Relaxed crystal structures

Mn7Co9B4 (Cmmm), relaxed in r2SCAN:
{"group": "Cmmm", "cell": {"a": 12.135, "b": 12.018, "c": 2.838}, "sites": [["Mn", "4g", 0.1857, 0, 0], ["Mn", "4i", 0, 0.3254, 0], ["Mn", "4e", 0.25, 0.25, 0], ["Mn", "2d", 0, 0, 0.5], ["Co", "2c", 0.5, 0, 0.5], ["Co", "8q", 0.1072, 0.1734, 0.5], ["Co", "8q", 0.1725, 0.393, 0.5], ["B", "4i", 0, 0.1366, 0], ["B", "4g", 0.3784, 0, 0]]}
